Relaxed surfaces of KBa17Sc9Li9Si18 (Pmm2)

Miller indices refer to the conventional cell with roughly a = 14.1 Å, b = 14.1 Å, c = 7.7 Å. A slab's termination, or an adsorbate's site, needn't be the most stable one. Unless it was free, the lattice is the bulk crystal's, which may come from another functional.

A (001) slab (34 Ba, 2 K, 18 Li, 18 Sc and 36 Si atoms), relaxed in r2SCAN+rVV10 with the first 36 atoms held:
108
Lattice="14.018 0 0 0 14.0319 0 0 0 28.6983" pbc="T T F"
Si 0 0 11.943
Si 4.66 0 12
Si 9.358 0 12
Si 0 4.671 12.022
Si 4.678 4.674 12.033
Si 9.34 4.674 12.033
Si 0 9.361 12.022
Si 4.678 9.358 12.033
Si 9.34 9.358 12.033
Ba 2.289 2.277 13.147
Ba 7.009 2.332 13.148
Ba 11.729 2.277 13.147
Ba 7.009 11.7 13.148
Ba 2.289 11.755 13.147
Ba 11.729 11.755 13.147
Ba 2.334 7.016 13.156
Ba 7.009 7.016 13.163
Ba 11.684 7.016 13.156
K 0 0 15.535
Ba 4.658 0 15.554
Ba 9.36 0 15.554
Ba 0 4.66 15.568
Ba 4.668 4.678 15.556
Ba 9.35 4.678 15.556
Ba 0 9.372 15.568
Ba 4.668 9.354 15.556
Ba 9.35 9.354 15.556
Si 7.009 2.339 16.689
Si 2.383 2.378 16.682
Si 11.635 2.378 16.682
Si 2.334 7.016 16.693
Si 7.009 7.016 16.704
Si 11.684 7.016 16.693
Si 2.383 11.653 16.682
Si 7.009 11.693 16.689
Si 11.635 11.653 16.682
K 0 0 7.701
Ba 4.657 0 7.933
Ba 9.361 0 7.933
Ba 0 4.651 7.943
Ba 4.671 4.685 7.938
Ba 9.347 4.685 7.938
Ba 4.671 9.347 7.938
Ba 9.347 9.347 7.938
Ba 0 9.381 7.943
Si 7.009 2.34 9.079
Si 2.389 2.387 9.077
Si 11.629 2.387 9.077
Si 2.335 7.016 9.082
Si 7.009 7.016 9.099
Si 11.683 7.016 9.082
Si 2.389 11.645 9.077
Si 11.629 11.645 9.077
Si 7.009 11.692 9.079
Sc 2.288 0 10.448
Sc 11.73 0 10.448
Sc 7.009 0 10.539
Li 0 2.306 10.464
Li 0 7.016 10.546
Li 0 11.726 10.464
Li 4.671 2.341 10.551
Li 9.347 2.341 10.551
Sc 2.342 4.677 10.555
Sc 7.009 4.674 10.555
Sc 11.676 4.677 10.555
Li 4.675 7.016 10.557
Li 9.343 7.016 10.557
Sc 2.342 9.354 10.555
Sc 7.009 9.358 10.555
Sc 11.676 9.354 10.555
Li 4.671 11.69 10.551
Li 9.347 11.69 10.551
Sc 2.299 0 18.091
Sc 7.009 0 18.148
Sc 11.719 0 18.091
Li 0 2.321 18.115
Li 0 11.711 18.115
Li 4.676 2.342 18.16
Li 9.342 2.342 18.16
Sc 2.341 4.683 18.167
Sc 7.009 4.677 18.166
Sc 11.677 4.683 18.167
Li 0 7.016 18.167
Li 4.677 7.016 18.173
Li 9.341 7.016 18.173
Sc 2.341 9.349 18.167
Sc 11.677 9.349 18.167
Sc 7.009 9.355 18.166
Li 4.676 11.69 18.16
Li 9.342 11.69 18.16
Si 0 0 19.631
Si 4.657 0 19.594
Si 9.361 0 19.594
Si 0 4.676 19.628
Si 4.678 4.677 19.643
Si 9.34 4.677 19.643
Si 0 9.355 19.628
Si 4.678 9.355 19.643
Si 9.34 9.355 19.643
Ba 2.331 2.318 20.741
Ba 11.687 2.318 20.741
Ba 2.331 11.714 20.741
Ba 11.687 11.714 20.741
Ba 7.009 2.331 20.762
Ba 2.336 7.016 20.775
Ba 7.009 7.016 20.78
Ba 11.682 7.016 20.775
Ba 7.009 11.7 20.762
